Relaxed crystal structures

La3TiP5 (P63/mcm), relaxed in r2SCAN:
{"group": "P6_3/mcm", "cell": {"a": 8.775, "c": 5.81}, "sites": [["La", "6g", 0.3808, 0, 0.25], ["Ti", "2b", 0, 0, 0], ["P", "4d", "1/3", "2/3", 0], ["P", "6g", 0.7627, 0, 0.25]]}

KTiTe2 (P-3m1), relaxed in r2SCAN:
{"group": "P-3m1", "cell": {"a": 4.156, "c": 8.199}, "sites": [["Ti", "1a", 0, 0, 0], ["K", "1b", 0, 0, 0.5], ["Te", "2d", "1/3", "2/3", 0.1918]]}

K9Ti9SbTe17 (P3m1), relaxed in r2SCAN:
{"group": "P3m1", "cell": {"a": 12.38, "c": 8.265}, "sites": [["Ti", "3d", 0.891, 0.109, 0.0065], ["Ti", "3d", 0.218, 0.782, 0.0048], ["Ti", "3d", 0.5531, 0.4469, 0], ["K", "3d", 0.8892, 0.1108, 0.5032], ["K", "3d", 0.2231, 0.7769, 0.5019], ["K", "3d", 0.5567, 0.4433, 0.5035], ["Sb", "1a", 0, 0, 0.1924], ["Te", "1b", "1/3", "2/3", 0.1859], ["Te", "1c", "2/3", "1/3", 0.1874], ["Te", "6e", 0.3331, 0.0008, 0.1977], ["Te", "3d", 0.1109, 0.8891, 0.8096], ["Te", "3d", 0.4444, 0.5556, 0.8109], ["Te", "3d", 0.7794, 0.2206, 0.8126]]}

K4MgTi4Te9 (P3m1), relaxed in r2SCAN:
{"group": "P3m1", "cell": {"a": 4.239, "c": 36.277}, "sites": [["Ti", "1c", "2/3", "1/3", 0], ["Te", "1a", 0, 0, 0.0424], ["K", "1c", "2/3", "1/3", 0.1115], ["Te", "1b", "1/3", "2/3", 0.1809], ["Ti", "1c", "2/3", "1/3", 0.2234], ["Te", "1a", 0, 0, 0.2656], ["K", "1b", "1/3", "2/3", 0.3337], ["Te", "1c", "2/3", "1/3", 0.4021], ["Ti", "1a", 0, 0, 0.4443], ["Te", "1b", "1/3", "2/3", 0.4869], ["K", "1a", 0, 0, 0.556], ["Te", "1c", "2/3", "1/3", 0.6253], ["Ti", "1a", 0, 0, 0.6679], ["Te", "1b", "1/3", "2/3", 0.7094], ["Mg", "1b", "1/3", "2/3", 0.7863], ["Te", "1a", 0, 0, 0.82], ["K", "1c", "2/3", "1/3", 0.8883], ["Te", "1b", "1/3", "2/3", 0.9576]]}

Na4MgTi4Te9 (P3m1), relaxed in r2SCAN:
{"group": "P3m1", "cell": {"a": 4.127, "c": 33.851}, "sites": [["Ti", "1c", "2/3", "1/3", 0], ["Te", "1a", 0, 0, 0.047], ["Na", "1c", "2/3", "1/3", 0.1098], ["Te", "1b", "1/3", "2/3", 0.1735], ["Ti", "1c", "2/3", "1/3", 0.2205], ["Te", "1a", 0, 0, 0.2673], ["Na", "1b", "1/3", "2/3", 0.3302], ["Te", "1c", "2/3", "1/3", 0.3933], ["Ti", "1a", 0, 0, 0.4403], ["Te", "1b", "1/3", "2/3", 0.4872], ["Na", "1a", 0, 0, 0.5503], ["Te", "1c", "2/3", "1/3", 0.6136], ["Ti", "1a", 0, 0, 0.6606], ["Te", "1b", "1/3", "2/3", 0.7067], ["Mg", "1b", "1/3", "2/3", 0.7889], ["Te", "1a", 0, 0, 0.8274], ["Na", "1c", "2/3", "1/3", 0.8894], ["Te", "1b", "1/3", "2/3", 0.9532]]}

K4CaTi4Te9 (P3m1), relaxed in r2SCAN:
{"group": "P3m1", "cell": {"a": 4.2, "c": 36.485}, "sites": [["Ti", "1a", 0, 0, 0], ["Te", "1b", "1/3", "2/3", 0.0431], ["K", "1a", 0, 0, 0.1122], ["Te", "1c", "2/3", "1/3", 0.1813], ["Ti", "1a", 0, 0, 0.2239], ["Te", "1b", "1/3", "2/3", 0.2666], ["K", "1a", 0, 0, 0.3355], ["Te", "1c", "2/3", "1/3", 0.4045], ["Ti", "1a", 0, 0, 0.4472], ["Te", "1b", "1/3", "2/3", 0.4898], ["K", "1a", 0, 0, 0.5587], ["Te", "1c", "2/3", "1/3", 0.6278], ["Ti", "1a", 0, 0, 0.6701], ["Te", "1b", "1/3", "2/3", 0.7136], ["Ca", "1c", "2/3", "1/3", 0.7744], ["Te", "1a", 0, 0, 0.8223], ["K", "1b", "1/3", "2/3", 0.8866], ["Te", "1c", "2/3", "1/3", 0.958]]}

K3LiMgTi4Te9 (P3m1), relaxed in r2SCAN:
{"group": "P3m1", "cell": {"a": 4.171, "c": 35.297}, "sites": [["Ti", "1c", "2/3", "1/3", 0], ["Te", "1a", 0, 0, 0.0444], ["K", "1c", "2/3", "1/3", 0.1158], ["Te", "1b", "1/3", "2/3", 0.1875], ["Ti", "1c", "2/3", "1/3", 0.2319], ["Te", "1a", 0, 0, 0.2762], ["K", "1b", "1/3", "2/3", 0.3469], ["Te", "1c", "2/3", "1/3", 0.4179], ["Ti", "1a", 0, 0, 0.4622], ["Te", "1b", "1/3", "2/3", 0.5067], ["K", "1a", 0, 0, 0.578], ["Te", "1c", "2/3", "1/3", 0.6496], ["Ti", "1a", 0, 0, 0.6941], ["Te", "1b", "1/3", "2/3", 0.7379], ["Mg", "1b", "1/3", "2/3", 0.8169], ["Te", "1a", 0, 0, 0.8536], ["Li", "1c", "2/3", "1/3", 0.9044], ["Te", "1b", "1/3", "2/3", 0.9554]]}

K4InTi4SbTe8 (P3m1), relaxed in PBEsol:
{"group": "P3m1", "cell": {"a": 4.095, "c": 36.68}, "sites": [["Ti", "1c", "2/3", "1/3", 0], ["Te", "1a", 0, 0, 0.0424], ["K", "1c", "2/3", "1/3", 0.1108], ["Te", "1b", "1/3", "2/3", 0.1792], ["Ti", "1c", "2/3", "1/3", 0.2217], ["Te", "1a", 0, 0, 0.2639], ["K", "1b", "1/3", "2/3", 0.3312], ["Te", "1c", "2/3", "1/3", 0.3986], ["Ti", "1a", 0, 0, 0.4408], ["Te", "1b", "1/3", "2/3", 0.4833], ["K", "1a", 0, 0, 0.5514], ["Te", "1c", "2/3", "1/3", 0.6201], ["Ti", "1a", 0, 0, 0.6623], ["Te", "1b", "1/3", "2/3", 0.7039], ["In", "1b", "1/3", "2/3", 0.7804], ["Sb", "1a", 0, 0, 0.8182], ["K", "1c", "2/3", "1/3", 0.8896], ["Te", "1b", "1/3", "2/3", 0.9575]]}

Rb2Na2InTi4SbTe8 (Cm), relaxed in r2SCAN:
{"group": "Cm", "cell": {"a": 7.16, "b": 4.337, "c": 35.618, "beta": 90.73}, "sites": [["Rb", "2a", 0, 0, 0], ["Rb", "2a", 0.3245, 0, 0.5586], ["Na", "2a", 0.0058, 0, 0.7787], ["Na", "2a", 0.6434, 0, 0.3387], ["In", "2a", 0.3206, 0, 0.1141], ["Ti", "2a", 0.0038, 0, 0.8815], ["Ti", "2a", 0.0078, 0, 0.6759], ["Ti", "2a", 0.6414, 0, 0.4414], ["Ti", "2a", 0.6458, 0, 0.2356], ["Sb", "2a", 0.6602, 0, 0.0782], ["Te", "2a", 0.3005, 0, 0.1933], ["Te", "2a", 0.306, 0, 0.3977], ["Te", "2a", 0.3419, 0, 0.9248], ["Te", "2a", 0.343, 0, 0.7195], ["Te", "2a", 0.6691, 0, 0.8382], ["Te", "2a", 0.6702, 0, 0.633], ["Te", "2a", 0.9788, 0, 0.4842], ["Te", "2a", 0.98, 0, 0.2789]]}
